Relaxed crystal structures

Tm2AuSi3 (Imm2), relaxed in r2SCAN:
{"group": "Imm2", "cell": {"a": 3.946, "b": 4.107, "c": 14.138}, "sites": [["Tm", "2a", 0, 0, 0], ["Tm", "2b", 0, 0.5, 0.2677], ["Au", "2a", 0, 0, 0.5955], ["Si", "2a", 0, 0, 0.4281], ["Si", "2b", 0, 0.5, 0.6792], ["Si", "2b", 0, 0.5, 0.8405]]}

Tm2Au (Pnma), relaxed in r2SCAN:
{"group": "Pnma", "cell": {"a": 6.984, "b": 4.871, "c": 8.721}, "sites": [["Tm", "4c", 0.8528, 0.25, 0.0816], ["Tm", "4c", 0.9865, 0.25, 0.6756], ["Au", "4c", 0.257, 0.25, 0.0971]]}

TmAu (Pm-3m), relaxed in PBEsol:
{"group": "Pm-3m", "cell": {"a": 3.495}, "sites": [["Tm", "1a", 0, 0, 0], ["Au", "1b", 0.5, 0.5, 0.5]]}

TmAu (Cmcm), relaxed in PBEsol:
{"group": "Cmcm", "cell": {"a": 3.606, "b": 10.681, "c": 4.565}, "sites": [["Tm", "4c", 0, 0.1397, 0.25], ["Au", "4c", 0, 0.4121, 0.25]]}

Tm5AuN3 (P4/mmm), relaxed in r2SCAN:
{"group": "P4/mmm", "cell": {"a": 3.434, "c": 12.992}, "sites": [["Au", "1c", 0.5, 0.5, 0], ["Tm", "2g", 0, 0, 0.1362], ["N", "2g", 0, 0, 0.3123], ["Tm", "2h", 0.5, 0.5, 0.3245], ["Tm", "1b", 0, 0, 0.5], ["N", "1d", 0.5, 0.5, 0.5]]}

Tm4AuN3 (P63/mmc), relaxed in r2SCAN:
{"group": "P6_3/mmc", "cell": {"a": 3.416, "c": 25.214}, "sites": [["Tm", "4f", "1/3", "2/3", 0.0534], ["Tm", "4e", 0, 0, 0.1611], ["Au", "2c", "1/3", "2/3", 0.25], ["N", "2a", 0, 0, 0], ["N", "4f", "2/3", "1/3", 0.1108]]}

Tm4SiN3 (P63/mmc), relaxed in r2SCAN:
{"group": "P6_3/mmc", "cell": {"a": 3.406, "c": 24.975}, "sites": [["Tm", "4f", "1/3", "2/3", 0.0539], ["Tm", "4e", 0, 0, 0.162], ["Si", "2c", "1/3", "2/3", 0.25], ["N", "2a", 0, 0, 0], ["N", "4f", "2/3", "1/3", 0.1121]]}

Tm3SiN (Cmcm), relaxed in r2SCAN:
{"group": "Cmcm", "cell": {"a": 3.603, "b": 11.934, "c": 9.067}, "sites": [["Tm", "4c", 0, 0.0562, 0.25], ["Tm", "8f", 0, 0.3729, 0.0535], ["Si", "4c", 0, 0.7444, 0.25], ["N", "4a", 0, 0, 0]]}

Tm3SiN (Imma), relaxed in r2SCAN:
{"group": "Imma", "cell": {"a": 6.335, "b": 8.874, "c": 6.899}, "sites": [["N", "4a", 0, 0, 0], ["Si", "4e", 0, 0.25, 0.4862], ["Tm", "4e", 0, 0.25, 0.0773], ["Tm", "8g", 0.25, 0.954, 0.25]]}

Tm4AuN3 (Cmcm), relaxed in r2SCAN:
{"group": "Cmcm", "cell": {"a": 3.387, "b": 31.01, "c": 4.793}, "sites": [["Au", "4c", 0, 0.0245, 0.25], ["Tm", "4c", 0, 0.4436, 0.25], ["Tm", "4c", 0, 0.1178, 0.25], ["Tm", "4c", 0, 0.3317, 0.25], ["Tm", "4c", 0, 0.224, 0.25], ["N", "4c", 0, 0.8877, 0.25], ["N", "4c", 0, 0.6671, 0.25], ["N", "4c", 0, 0.7775, 0.25]]}

Tm3AuN (Cmcm), relaxed in r2SCAN:
{"group": "Cmcm", "cell": {"a": 3.506, "b": 12.332, "c": 9.283}, "sites": [["Tm", "4c", 0, 0.0557, 0.25], ["Tm", "8f", 0, 0.3745, 0.0572], ["Au", "4c", 0, 0.7469, 0.25], ["N", "4a", 0, 0, 0]]}

Tm3SiC (Cmcm), relaxed in r2SCAN:
{"group": "Cmcm", "cell": {"a": 3.608, "b": 12.213, "c": 9.336}, "sites": [["Tm", "4c", 0, 0.057, 0.25], ["Tm", "8f", 0, 0.3724, 0.0507], ["Si", "4c", 0, 0.7469, 0.25], ["C", "4a", 0, 0, 0]]}

Tm4SiC2 (Cmcm), relaxed in r2SCAN:
{"group": "Cmcm", "cell": {"a": 3.624, "b": 12.011, "c": 12.296}, "sites": [["Si", "4c", 0, 0.3883, 0.25], ["C", "8f", 0, 0.1359, 0.0606], ["Tm", "4c", 0, 0.0676, 0.25], ["Tm", "4b", 0, 0.5, 0], ["Tm", "8f", 0, 0.2353, 0.606]]}

Tm3Pt (Pnma), relaxed in r2SCAN:
{"group": "Pnma", "cell": {"a": 6.931, "b": 9.443, "c": 6.357}, "sites": [["Tm", "4c", 0.0268, 0.25, 0.8692], ["Tm", "8d", 0.1766, 0.0617, 0.3185], ["Pt", "4c", 0.8866, 0.25, 0.4514]]}

Tm3AuN (Pm-3m), relaxed in r2SCAN:
{"group": "Pm-3m", "cell": {"a": 4.637}, "sites": [["Au", "1a", 0, 0, 0], ["N", "1b", 0.5, 0.5, 0.5], ["Tm", "3c", 0, 0.5, 0.5]]}

Tm3AuC (Pm-3m), relaxed in r2SCAN:
{"group": "Pm-3m", "cell": {"a": 4.737}, "sites": [["Au", "1a", 0, 0, 0], ["C", "1b", 0.5, 0.5, 0.5], ["Tm", "3c", 0, 0.5, 0.5]]}

Tm6AuSiN2 (Fm-3m), relaxed in r2SCAN:
{"group": "Fm-3m", "cell": {"a": 9.225}, "sites": [["Au", "4a", 0, 0, 0], ["Si", "4b", 0.5, 0.5, 0.5], ["N", "8c", 0.25, 0.25, 0.25], ["Tm", "24d", 0, 0.25, 0.25]]}

Tm6AuSiN2 (R32), relaxed in r2SCAN:
{"group": "R32", "cell": {"a": 6.54, "c": 15.897}, "sites": [["Au", "3a", 0, 0, 0], ["Si", "3b", 0, 0, 0.5], ["N", "6c", 0, 0, 0.2499], ["Tm", "9d", 0.5544, 0, 0], ["Tm", "9e", 0.4556, 0, 0.5]]}

Tm6PtSi2 (P-62m), relaxed in r2SCAN:
{"group": "P-62m", "cell": {"a": 7.706, "c": 4.166}, "sites": [["Pt", "1b", 0, 0, 0.5], ["Si", "2c", "1/3", "2/3", 0], ["Tm", "3f", 0.2579, 0, 0], ["Tm", "3g", 0.5961, 0, 0.5]]}
